Relaxed structures: P63/mmc MoTe2(0001) on R-3m GeSb2Te4(0001)

4 cells of MoTe2(0001) on 3 of GeSb2Te4(0001), with [2-1-10] along [10-10]; the film is strained by +4.0% and +4.0% in the plane and −2.5% along its normal. The learned potential PET-MAD placed the film on the substrate, for up to three pairs of terminations. DFT then relaxed up to 6 Å on each side of the interface, with the rest of the substrate held and the rest of the film rigid, and the same atoms of each slab alone.

The interface (6 Ge, 16 Mo, 12 Sb and 56 Te atoms), relaxed in r2SCAN+rVV10:
90
Lattice="0 7.3783 0 -6.3898 -3.6891 0 0 0 67.2" pbc="T T F"
Te -6.388 -1.229 7.494
Te -2.128 -1.229 7.494
Te -4.258 2.46 7.494
Sb -6.384 1.232 9.193
Sb -2.124 1.232 9.193
Sb -4.254 4.921 9.193
Te -6.388 -3.687 11.203
Te -4.258 0.002 11.203
Te -2.129 3.691 11.203
Ge -2.13 -1.23 12.86
Ge -4.26 2.459 12.86
Ge 0 2.459 12.86
Te -4.26 -2.459 14.549
Te -2.13 1.23 14.549
Te 0 4.919 14.549
Sb -4.26 0 16.557
Sb 0 0 16.557
Sb -2.13 3.689 16.557
Te -2.13 -1.23 18.257
Te -4.26 2.459 18.257
Te 0 2.459 18.257
Te -4.26 -2.459 21.213
Te -2.13 1.23 21.213
Te 0 4.919 21.213
Sb -4.26 0 22.913
Sb 0 0 22.913
Sb -2.13 3.689 22.913
Te -2.13 -1.23 24.921
Te -4.26 2.459 24.921
Te 0 2.459 24.921
Ge -4.26 -2.459 26.61
Ge -2.13 1.23 26.61
Ge 0 4.919 26.61
Te -4.261 -0.016 28.278
Te -0.017 0.01 28.278
Te -2.114 3.699 28.273
Sb -2.133 -1.229 30.282
Sb -4.255 2.461 30.265
Sb -0.001 2.461 30.28
Te -2.168 1.245 31.976
Te -6.351 1.258 31.966
Te -4.264 4.884 31.977
Te -4.156 2.596 35.539
Te -4.152 -1.068 35.554
Te -0.938 0.745 35.557
Te -0.983 4.432 35.563
Mo -6.282 -1.09 37.297
Mo -3.078 0.763 37.293
Mo -6.281 2.586 37.295
Mo -3.106 4.446 37.295
Te -4.153 -1.079 39.039
Te -0.95 0.749 39.039
Te -4.155 2.597 39.039
Te -0.971 4.439 39.039
Te -6.286 -1.079 42.509
Te -3.091 0.765 42.509
Te -6.286 2.61 42.509
Te -3.091 4.454 42.509
Mo -4.155 -1.081 44.261
Mo -0.96 0.764 44.261
Mo -4.155 2.608 44.261
Mo -0.96 4.453 44.261
Te -6.286 -1.084 46.015
Te -3.091 0.761 46.015
Te -6.286 2.606 46.015
Te -3.091 4.45 46.015
Te -4.157 -1.08 49.447
Te -0.962 0.764 49.447
Te -4.157 2.609 49.447
Te -0.962 4.453 49.447
Mo -6.289 -1.08 51.202
Mo -3.094 0.764 51.202
Mo -6.289 2.609 51.202
Mo -3.094 4.453 51.202
Te -4.157 -1.082 52.953
Te -0.962 0.762 52.953
Te -4.157 2.607 52.953
Te -0.962 4.452 52.953
Te -6.288 -1.073 56.319
Te -3.093 0.771 56.319
Te -6.288 2.616 56.319
Te -3.093 4.46 56.319
Mo -4.158 -1.074 58.066
Mo -0.963 0.77 58.066
Mo -4.158 2.615 58.066
Mo -0.963 4.459 58.066
Te -6.287 -1.078 59.814
Te -3.092 0.766 59.814
Te -6.287 2.611 59.814
Te -3.092 4.455 59.814

The strained slab of P63/mmc MoTe2(0001) alone (16 Mo and 32 Te atoms), relaxed in r2SCAN+rVV10:
48
Lattice="0 7.3783 0 -6.3898 -3.6891 0 0 0 38.4" pbc="T T F"
Te -4.154 -1.083 7.115
Te -0.959 0.762 7.115
Te -4.154 2.606 7.115
Te -0.959 4.451 7.115
Mo -6.287 -1.081 8.862
Mo -3.092 0.764 8.862
Mo -6.287 2.609 8.862
Mo -3.092 4.453 8.862
Te -4.154 -1.081 10.609
Te -0.959 0.764 10.609
Te -4.154 2.608 10.609
Te -0.959 4.453 10.609
Te -6.289 -1.078 13.98
Te -3.094 0.767 13.98
Te -6.289 2.611 13.98
Te -3.094 4.456 13.98
Mo -4.158 -1.079 15.732
Mo -0.963 0.765 15.732
Mo -4.158 2.61 15.732
Mo -0.963 4.454 15.732
Te -6.29 -1.082 17.486
Te -3.095 0.763 17.486
Te -6.29 2.607 17.486
Te -3.095 4.452 17.486
Te -4.16 -1.079 20.919
Te -0.965 0.766 20.919
Te -4.16 2.61 20.919
Te -0.965 4.455 20.919
Mo -6.292 -1.079 22.673
Mo -3.098 0.766 22.673
Mo -6.292 2.61 22.673
Mo -3.098 4.455 22.673
Te -4.16 -1.081 24.425
Te -0.965 0.764 24.425
Te -4.16 2.609 24.425
Te -0.965 4.453 24.425
Te -6.291 -1.072 27.79
Te -3.096 0.773 27.79
Te -6.291 2.617 27.79
Te -3.096 4.462 27.79
Mo -4.161 -1.073 29.537
Mo -0.966 0.772 29.537
Mo -4.161 2.616 29.537
Mo -0.966 4.461 29.537
Te -6.29 -1.077 31.285
Te -3.096 0.768 31.285
Te -6.29 2.612 31.285
Te -3.096 4.457 31.285
